Relaxed surfaces of TlIn3O8FH5 (Pmn21)

Miller indices refer to the conventional cell with roughly a = 3.3 Å, b = 23.5 Å, c = 4.8 Å. A slab's termination, or an adsorbate's site, needn't be the most stable one. Unless it was free, the lattice is the bulk crystal's, which may come from another functional.

A (010) slab (2 F, 10 H, 6 In, 16 O and 2 Tl atoms), relaxed in r2SCAN+rVV10:
36
Lattice="3.3233 0 0 0 4.8094 0 0 0 36.6319" pbc="T T F"
F 1.662 1.255 7.278
H 0 4.513 7.512
O 0 3.934 8.294
In 1.662 2.659 8.705
H 0 0.579 9.275
O 0 1.5 9.63
O 1.662 3.3 10.853
H 1.662 4.239 11.188
In 0 2.05 11.754
O 1.662 0.803 12.207
O 0 3.218 13.528
In 1.662 4.465 13.994
H 0 1.865 14.479
O 0 0.92 14.816
O 1.662 3.91 16.155
H 1.662 2.998 16.585
Tl 0 0.406 17.088
O 1.662 1.747 17.58
O 0 4.152 19.052
Tl 1.662 2.811 19.544
H 0 0.593 20.047
O 0 1.505 20.477
O 1.662 3.324 21.816
H 1.662 4.27 22.153
In 0 2.061 22.638
O 1.662 0.813 23.104
O 0 3.208 24.425
In 1.662 4.455 24.878
H 0 1.834 25.444
O 0 0.895 25.779
O 1.662 3.904 27.002
H 1.662 2.984 27.357
In 0 0.254 27.927
O 1.662 1.53 28.338
H 1.662 2.108 29.12
F 0 3.66 29.354

A (010) slab (4 F, 20 H, 12 In, 32 O and 4 Tl atoms), relaxed in r2SCAN+rVV10 with the first 38 atoms held:
72
Lattice="3.3233 0 0 0 4.8094 0 0 0 60.1235" pbc="T T F"
O 1.662 1.708 17.594
O 0 4.113 19.038
Tl 1.662 2.801 19.523
H 0 0.577 20.008
O 0 1.489 20.42
O 1.662 3.265 21.779
H 1.662 4.205 22.113
In 0 1.992 22.58
O 1.662 0.753 23.034
O 0 3.158 24.356
In 1.662 4.394 24.808
H 0 1.804 25.287
O 0 0.868 25.629
O 1.662 3.95 26.962
H 1.662 3.047 27.384
In 0 0.378 27.769
O 1.662 1.645 28.176
H 1.662 1.841 29.152
F 0 4.054 29.432
F 1.662 1.65 30.692
H 0 4.246 30.971
O 0 4.05 31.947
In 1.662 2.782 32.354
H 0 0.643 32.739
O 0 1.545 33.162
O 1.662 3.273 34.495
H 1.662 4.209 34.836
In 0 1.989 35.316
O 1.662 0.753 35.768
O 0 3.157 37.09
In 1.662 4.397 37.544
H 0 1.8 38.01
O 0 0.86 38.345
O 1.662 3.894 39.703
H 1.662 2.982 40.115
Tl 0 0.396 40.6
O 1.662 1.708 41.085
O 0 4.113 42.53
F 1.662 1.218 7.269
H 0 4.474 7.504
O 0 3.897 8.288
In 1.662 2.621 8.697
H 0 0.541 9.268
O 0 1.461 9.623
O 1.662 3.263 10.847
H 1.662 4.202 11.182
In 0 2.013 11.748
O 1.662 0.767 12.202
O 0 3.18 13.523
In 1.662 4.428 13.989
H 0 1.83 14.471
O 0 0.884 14.809
O 1.662 3.873 16.151
H 1.662 2.961 16.581
Tl 0 0.378 17.082
Tl 1.662 2.783 43.042
H 0 0.557 43.543
O 0 1.468 43.973
O 1.662 3.289 45.314
H 1.662 4.234 45.652
In 0 2.023 46.135
O 1.662 0.775 46.6
O 0 3.172 47.921
In 1.662 4.418 48.376
H 0 1.797 48.941
O 0 0.858 49.277
O 1.662 3.866 50.501
H 1.662 2.945 50.856
In 0 0.216 51.426
O 1.662 1.492 51.835
H 1.662 2.069 52.619
F 0 3.623 52.854
